Relaxed crystal structures

ZrTiSe4 (P2/m), relaxed in r2SCAN+D4:
{"group": "P2/m", "cell": {"a": 6.381, "b": 3.681, "c": 6.184, "beta": 90.06}, "sites": [["Zr", "1a", 0, 0, 0], ["Ti", "1e", 0.5, 0.5, 0], ["Se", "2m", 0.3455, 0, 0.2447], ["Se", "2n", 0.1787, 0.5, 0.7472]]}

Ti5Se8 (C2/m), relaxed in r2SCAN+D4:
{"group": "C2/m", "cell": {"a": 12.45, "b": 7.246, "c": 8.693, "beta": 136.71}, "sites": [["Ti", "2a", 0, 0, 0], ["Ti", "4i", 0.2403, 0, 0.4928], ["Ti", "4h", 0, 0.2219, 0.5], ["Se", "4i", 0.2976, 0, 0.2613], ["Se", "4i", 0.7796, 0, 0.2355], ["Se", "8j", 0.5348, 0.2481, 0.2423]]}

Ti3H5Se8 (P-1), relaxed in r2SCAN+D4:
{"group": "P-1", "cell": {"a": 6.228, "b": 6.231, "c": 9.53, "alpha": 92.52, "beta": 86.57, "gamma": 119.84}, "sites": [["Ti", "1a", 0, 0, 0], ["Ti", "2i", 0.3303, 0.6711, -0.0001], ["Se", "2i", 0.321, 0.0063, 0.1595], ["Se", "2i", -0.011, 0.3375, 0.1591], ["Se", "2i", 0.6552, 0.6705, 0.1567], ["Se", "2i", 0.654, 0.3251, 0.5057], ["H", "1f", 0.5, 0, 0.5], ["H", "2i", 0.4984, 0.3188, 0.6384], ["H", "2i", 0.8318, 0.3192, 0.5984]]}

Ti3H4Se8 (P-1), relaxed in r2SCAN+D4:
{"group": "P-1", "cell": {"a": 6.164, "b": 6.171, "c": 9.99, "alpha": 91.9, "beta": 89.26, "gamma": 119.85}, "sites": [["Ti", "1a", 0, 0, 0], ["Ti", "2i", 0.3319, 0.6665, 0.0001], ["Se", "2i", 0.3351, 0.0095, 0.1516], ["Se", "2i", 0.0018, 0.3422, 0.1517], ["Se", "2i", 0.6681, 0.6755, 0.1517], ["Se", "2i", 0.6854, 0.353, 0.4883], ["H", "2i", 0.4426, 0.245, 0.5557], ["H", "2i", 0.7632, 0.2162, 0.5745]]}

TiH2Se4 (P21), relaxed in r2SCAN+D4:
{"group": "P2_1", "cell": {"a": 5.316, "b": 3.625, "c": 15.024, "beta": 92.15}, "sites": [["Ti", "2a", 0.2579, 0.25, 0.5953], ["Se", "2a", 0.7556, 0.2503, 0.5293], ["Se", "2a", 0.5052, 0.2473, 0.3079], ["Se", "2a", 0.9387, 0.2538, 0.2972], ["Se", "2a", 0.739, 0.198, 0.9096], ["H", "2a", 0.9359, 0.4526, 0.9428], ["H", "2a", 0.5422, 0.4394, 0.9436]]}

ArTiH2Se4 (Pmn21), relaxed in r2SCAN+D4:
{"group": "Pmn2_1", "cell": {"a": 5.36, "b": 18.391, "c": 3.626}, "sites": [["Ar", "2a", 0, 0.1742, 0], ["Ti", "2a", 0, 0.5774, 0.5], ["H", "4b", 0.1951, 0.9558, 0.1424], ["Se", "2a", 0, 0.4758, 0], ["Se", "2a", 0, 0.9252, 0.9043], ["Se", "4b", 0.2156, 0.6609, 0]]}

TiH2Se3 (P21), relaxed in r2SCAN+D4:
{"group": "P2_1", "cell": {"a": 6.093, "b": 3.65, "c": 12.08, "beta": 90.32}, "sites": [["Ti", "2a", 0.2496, 0.25, 0.5001], ["Se", "2a", 0.5872, 0.25, 0.625], ["Se", "2a", 0.0871, 0.7503, 0.6244], ["Se", "2a", 0.2478, 0.2483, 0.9034], ["H", "2a", 0.4162, 0.516, 0.9351], ["H", "2a", 0.071, 0.5, 0.9348]]}

TiH2Se3 (P21), relaxed in r2SCAN+D4:
{"group": "P2_1", "cell": {"a": 6.1, "b": 3.652, "c": 11.922, "beta": 100.38}, "sites": [["Ti", "2a", 0.75, 0.25, 0.5026], ["Se", "2a", 0.4564, 0.2496, 0.627], ["Se", "2a", 0.9625, 0.7496, 0.6295], ["Se", "2a", 0.7132, 0.7291, 0.9018], ["H", "2a", 0.8863, 0.0067, 0.9349], ["H", "2a", 0.5408, -0.0278, 0.9317]]}

ZnTiH2Se4 (P-1), relaxed in r2SCAN+D4:
{"group": "P-1", "cell": {"a": 6.542, "b": 6.505, "c": 9.793, "alpha": 73.97, "beta": 90.03, "gamma": 119.92}, "sites": [["Ti", "2i", 0.3349, 0.667, 0.0074], ["Zn", "2i", 0.9524, 0.8987, 0.1945], ["Se", "2i", 0.3246, 0.9141, 0.163], ["Se", "2i", 0.9522, 0.2757, 0.1628], ["Se", "2i", 0.5971, 0.5502, 0.1578], ["Se", "2i", 0.8371, 0.6471, 0.4746], ["H", "2i", 0.0108, 0.766, 0.566], ["H", "2i", 0.6741, 0.7124, 0.5276]]}
